Relaxed structures from a DFT study of acetic acid adsorbed on Si(111), with one Cl on each top Si atom

They can include metastable forms and reference structures, such as a clean host or a free molecule. Learned potentials proposed many of the starting structures, and made any amorphous part.

A slab (C2Cl9H13O2Si54), relaxed in r2SCAN+rVV10 with the first 27 atoms held:
80
Lattice="11.531 0 0 -5.7655 9.9862 0 0 0 32" pbc="T T F"
H 1.921 1.11 5
H 5.765 1.11 5
H 9.609 1.11 5
H 0 4.439 5
H 3.843 4.439 5
H 7.687 4.439 5
H -1.922 7.767 5
H 1.921 7.767 5
H 5.765 7.767 5
Si 1.922 1.11 6.495
Si 5.766 1.11 6.495
Si 9.609 1.11 6.495
Si 0 4.438 6.495
Si 3.844 4.438 6.495
Si 7.687 4.438 6.495
Si -1.922 7.767 6.495
Si 1.922 7.767 6.495
Si 5.766 7.767 6.495
Si 0 0 7.28
Si 3.844 0 7.28
Si 7.687 0 7.28
Si -1.922 3.329 7.28
Si 1.922 3.329 7.28
Si 5.766 3.329 7.28
Si -3.844 6.657 7.28
Si 0 6.657 7.28
Si 3.844 6.657 7.28
Si 0.001 0 9.628
Si 3.844 0 9.629
Si 7.688 0 9.629
Si -1.921 3.328 9.628
Si 1.923 3.328 9.628
Si 5.767 3.329 9.629
Si -3.844 6.658 9.628
Si 0 6.657 9.628
Si 3.845 6.657 9.629
Si 0.001 2.219 10.416
Si 3.845 2.219 10.416
Si 7.688 2.219 10.417
Si -1.922 5.547 10.412
Si 1.923 5.546 10.413
Si 5.767 5.547 10.417
Si -3.843 8.876 10.415
Si 0.001 8.876 10.415
Si 3.846 8.877 10.413
Si 0.002 2.22 12.772
Si 3.845 2.22 12.772
Si 7.69 2.221 12.773
Si -1.92 5.548 12.766
Si 1.923 5.547 12.768
Si 5.769 5.548 12.773
Si -3.841 8.876 12.771
Si 0 8.876 12.77
Si 3.848 8.878 12.767
Si 1.923 1.109 13.54
Si 5.768 1.109 13.539
Si 9.611 1.109 13.541
Si 0.001 4.44 13.54
Si 3.845 4.44 13.54
Si 7.692 4.44 13.547
Si -1.92 7.765 13.541
Si 1.927 7.768 13.531
Si 5.768 7.767 13.542
Cl 1.923 1.109 15.604
Cl 5.766 1.105 15.605
Cl 9.611 1.106 15.603
Cl 3.843 4.44 15.605
Cl 7.701 4.444 15.606
Cl -0.029 4.454 15.601
Cl -1.919 7.745 15.601
Cl 1.941 7.75 15.593
Cl 5.768 7.767 15.603
H 0.279 8.823 17.853
H 1.307 5.5 18.321
O -0.909 6.024 18.332
O 1.288 6.453 18.492
C -0.016 6.818 18.488
C -0.17 8.292 18.694
H -1.223 8.543 18.771
H 0.365 8.601 19.593

A slab (C2Cl9H13O2Si54), relaxed in r2SCAN+rVV10 with the first 27 atoms held:
80
Lattice="11.531 0 0 -5.7655 9.9862 0 0 0 32" pbc="T T F"
H 1.921 1.11 5
H 5.765 1.11 5
H 9.609 1.11 5
H 0 4.439 5
H 3.843 4.439 5
H 7.687 4.439 5
H -1.922 7.767 5
H 1.921 7.767 5
H 5.765 7.767 5
Si 1.922 1.11 6.495
Si 5.766 1.11 6.495
Si 9.609 1.11 6.495
Si 0 4.438 6.495
Si 3.844 4.438 6.495
Si 7.687 4.438 6.495
Si -1.922 7.767 6.495
Si 1.922 7.767 6.495
Si 5.766 7.767 6.495
Si 0 0 7.28
Si 3.844 0 7.28
Si 7.687 0 7.28
Si -1.922 3.329 7.28
Si 1.922 3.329 7.28
Si 5.766 3.329 7.28
Si -3.844 6.657 7.28
Si 0 6.657 7.28
Si 3.844 6.657 7.28
Si 0.001 0 9.628
Si 3.844 0.001 9.629
Si 7.688 0.001 9.628
Si -1.921 3.329 9.629
Si 1.923 3.328 9.628
Si 5.766 3.329 9.63
Si -3.843 6.658 9.629
Si 0 6.657 9.629
Si 3.844 6.657 9.628
Si 0.002 2.219 10.414
Si 3.845 2.219 10.418
Si 7.688 2.219 10.415
Si -1.921 5.548 10.416
Si 1.923 5.547 10.413
Si 5.767 5.548 10.417
Si -3.842 8.877 10.415
Si 0.001 8.877 10.414
Si 3.845 8.877 10.413
Si 0.003 2.219 12.768
Si 3.842 2.219 12.775
Si 7.69 2.219 12.771
Si -1.92 5.548 12.771
Si 1.922 5.547 12.768
Si 5.767 5.549 12.774
Si -3.844 8.877 12.77
Si -0.001 8.877 12.77
Si 3.845 8.877 12.766
Si 1.921 1.108 13.548
Si 5.768 1.109 13.539
Si 9.613 1.11 13.538
Si 0.002 4.437 13.541
Si 3.845 4.439 13.541
Si 7.689 4.438 13.541
Si -1.922 7.767 13.542
Si 1.923 7.768 13.532
Si 5.766 7.769 13.542
Cl 1.913 1.104 15.606
Cl 5.773 1.107 15.605
Cl 9.638 1.105 15.598
Cl 0.005 4.437 15.602
Cl 3.845 4.443 15.607
Cl 7.689 4.438 15.605
Cl -1.919 7.768 15.604
Cl 1.933 7.752 15.595
Cl 5.771 7.803 15.603
H 1.912 9.887 17.835
H 4.182 7.237 18.294
O 4.89 9.4 18.325
O 3.381 7.748 18.483
C 3.749 9.052 18.488
C 2.572 9.95 18.703
H 8.676 0.987 18.83
H 1.999 9.622 19.57

A slab (C2Cl9H13O2Si54), relaxed in r2SCAN+rVV10 with the first 27 atoms held:
80
Lattice="11.531 0 0 -5.7655 9.9862 0 0 0 32" pbc="T T F"
H 1.921 1.11 5
H 5.765 1.11 5
H 9.609 1.11 5
H 0 4.439 5
H 3.843 4.439 5
H 7.687 4.439 5
H -1.922 7.767 5
H 1.921 7.767 5
H 5.765 7.767 5
Si 1.922 1.11 6.495
Si 5.766 1.11 6.495
Si 9.609 1.11 6.495
Si 0 4.438 6.495
Si 3.844 4.438 6.495
Si 7.687 4.438 6.495
Si -1.922 7.767 6.495
Si 1.922 7.767 6.495
Si 5.766 7.767 6.495
Si 0 0 7.28
Si 3.844 0 7.28
Si 7.687 0 7.28
Si -1.922 3.329 7.28
Si 1.922 3.329 7.28
Si 5.766 3.329 7.28
Si -3.844 6.657 7.28
Si 0 6.657 7.28
Si 3.844 6.657 7.28
Si 3.844 -0.001 9.629
Si 7.687 -0.001 9.629
Si -1.922 3.329 9.628
Si 1.922 3.329 9.628
Si 5.765 3.329 9.628
Si -3.843 6.656 9.629
Si 0 6.657 9.629
Si 3.844 6.656 9.629
Si -5.765 9.985 9.628
Si 0.001 2.218 10.412
Si 3.845 2.219 10.415
Si 7.687 2.219 10.412
Si -1.92 5.547 10.418
Si 1.923 5.547 10.416
Si 5.766 5.547 10.417
Si -3.843 8.875 10.415
Si 0.001 8.875 10.416
Si 3.845 8.875 10.414
Si 0.003 2.219 12.766
Si 3.844 2.219 12.769
Si 7.686 2.218 12.767
Si -1.919 5.546 12.774
Si 1.923 5.546 12.771
Si 5.764 5.545 12.774
Si -3.842 8.876 12.77
Si 0.001 8.876 12.771
Si 3.843 8.875 12.769
Si 1.923 1.108 13.54
Si 5.766 1.109 13.541
Si 9.61 1.11 13.53
Si 0.003 4.435 13.545
Si 3.843 4.436 13.547
Si 7.689 4.437 13.54
Si -1.921 7.766 13.541
Si 1.923 7.765 13.542
Si 5.767 7.766 13.537
Cl 1.924 1.127 15.598
Cl 5.767 1.11 15.602
Cl 9.595 1.126 15.593
Cl 0.032 4.415 15.605
Cl 3.837 4.43 15.606
Cl 7.689 4.435 15.605
Cl -1.92 7.766 15.605
Cl 1.927 7.767 15.604
Cl 5.768 7.767 15.604
H 5.505 9.866 17.796
O 0.904 2.662 18.308
H -1.306 3.178 18.432
C 0.025 1.861 18.496
O -1.278 2.221 18.581
H 1.248 0.135 18.702
C 0.192 0.382 18.653
H 11.202 0.036 19.545

A slab (C2Cl9H13O2Si54), relaxed in r2SCAN+rVV10 with the first 27 atoms held:
80
Lattice="11.531 0 0 -5.7655 9.9862 0 0 0 32" pbc="T T F"
H 1.921 1.11 5
H 5.765 1.11 5
H 9.609 1.11 5
H 0 4.439 5
H 3.843 4.439 5
H 7.687 4.439 5
H -1.922 7.767 5
H 1.921 7.767 5
H 5.765 7.767 5
Si 1.922 1.11 6.495
Si 5.766 1.11 6.495
Si 9.609 1.11 6.495
Si 0 4.438 6.495
Si 3.844 4.438 6.495
Si 7.687 4.438 6.495
Si -1.922 7.767 6.495
Si 1.922 7.767 6.495
Si 5.766 7.767 6.495
Si 0 0 7.28
Si 3.844 0 7.28
Si 7.687 0 7.28
Si -1.922 3.329 7.28
Si 1.922 3.329 7.28
Si 5.766 3.329 7.28
Si -3.844 6.657 7.28
Si 0 6.657 7.28
Si 3.844 6.657 7.28
Si 0.001 0 9.629
Si 7.688 0.001 9.629
Si -1.922 3.329 9.629
Si 1.922 3.328 9.629
Si 5.767 3.328 9.628
Si -3.843 6.657 9.628
Si -0.001 6.657 9.629
Si 3.844 6.657 9.628
Si -1.92 9.985 9.628
Si 0.001 2.219 10.416
Si 3.845 2.218 10.413
Si 7.689 2.22 10.418
Si -1.922 5.547 10.418
Si 1.922 5.547 10.415
Si 5.766 5.548 10.413
Si -3.842 8.876 10.413
Si 0.002 8.875 10.416
Si 3.845 8.876 10.414
Si 0 2.219 12.772
Si 3.846 2.217 12.768
Si 7.688 2.222 12.774
Si -1.924 5.546 12.774
Si 1.92 5.546 12.77
Si 5.769 5.546 12.767
Si -3.84 8.877 12.768
Si 0 8.877 12.772
Si 3.845 8.878 12.77
Si 1.923 1.11 13.54
Si 5.768 1.11 13.544
Si 9.61 1.11 13.543
Si -0.001 4.438 13.543
Si 3.845 4.437 13.532
Si -1.92 7.765 13.543
Si 1.924 7.766 13.536
Si 5.769 7.767 13.531
Si 7.687 4.438 13.555
Cl 1.926 1.109 15.602
Cl 5.768 1.11 15.605
Cl 9.61 1.105 15.605
Cl 0.004 4.439 15.605
Cl 3.862 4.412 15.598
Cl 7.657 4.452 15.608
Cl -1.919 7.765 15.604
Cl 1.927 7.764 15.604
Cl 5.788 7.767 15.596
H 3.935 6.526 17.225
O 5.706 5.487 18.242
O 3.845 6.743 18.167
C 4.878 6.153 18.81
C 4.844 6.447 20.278
H 4.934 7.523 20.434
H 3.885 6.142 20.697
H 5.658 5.929 20.774

A slab (Cl9H9Si54), relaxed in r2SCAN+rVV10 with the first 27 atoms held:
72
Lattice="11.531 0 0 -5.7655 9.9862 0 0 0 28" pbc="T T F"
H 1.921 1.11 5
H 5.765 1.11 5
H 9.609 1.11 5
H 0 4.439 5
H 3.843 4.439 5
H 7.687 4.439 5
H -1.922 7.767 5
H 1.921 7.767 5
H 5.765 7.767 5
Si 1.922 1.11 6.495
Si 5.766 1.11 6.495
Si 9.609 1.11 6.495
Si 0 4.438 6.495
Si 3.844 4.438 6.495
Si 7.687 4.438 6.495
Si -1.922 7.767 6.495
Si 1.922 7.767 6.495
Si 5.766 7.767 6.495
Si 0 0 7.28
Si 3.844 0 7.28
Si 7.687 0 7.28
Si -1.922 3.329 7.28
Si 1.922 3.329 7.28
Si 5.766 3.329 7.28
Si -3.844 6.657 7.28
Si 0 6.657 7.28
Si 3.844 6.657 7.28
Si 0 0 9.629
Si 3.844 0 9.629
Si 7.688 0 9.629
Si -1.921 3.329 9.629
Si 1.922 3.329 9.629
Si 5.766 3.329 9.629
Si -3.843 6.657 9.629
Si 0 6.657 9.629
Si 3.844 6.657 9.629
Si 0.001 2.219 10.415
Si 3.845 2.219 10.415
Si 7.688 2.219 10.415
Si -1.921 5.547 10.416
Si 1.923 5.547 10.415
Si 5.766 5.548 10.415
Si -3.843 8.876 10.415
Si 0.001 8.876 10.415
Si 3.844 8.876 10.415
Si 0.001 2.219 12.77
Si 3.845 2.219 12.771
Si 7.688 2.219 12.771
Si -1.921 5.548 12.773
Si 1.923 5.548 12.771
Si 5.766 5.548 12.771
Si -3.843 8.876 12.77
Si 0.001 8.876 12.77
Si 3.845 8.876 12.771
Si 1.923 1.109 13.54
Si 5.767 1.109 13.54
Si 9.611 1.109 13.541
Si 0.002 4.437 13.541
Si 3.845 4.438 13.541
Si 7.688 4.438 13.541
Si -1.92 7.767 13.541
Si 1.923 7.767 13.54
Si 5.767 7.766 13.541
Cl 1.924 1.108 15.602
Cl 5.768 1.109 15.602
Cl 9.612 1.109 15.603
Cl 0.008 4.434 15.603
Cl 3.846 4.437 15.603
Cl 7.688 4.436 15.604
Cl -1.92 7.769 15.603
Cl 1.921 7.768 15.602
Cl 5.767 7.766 15.603
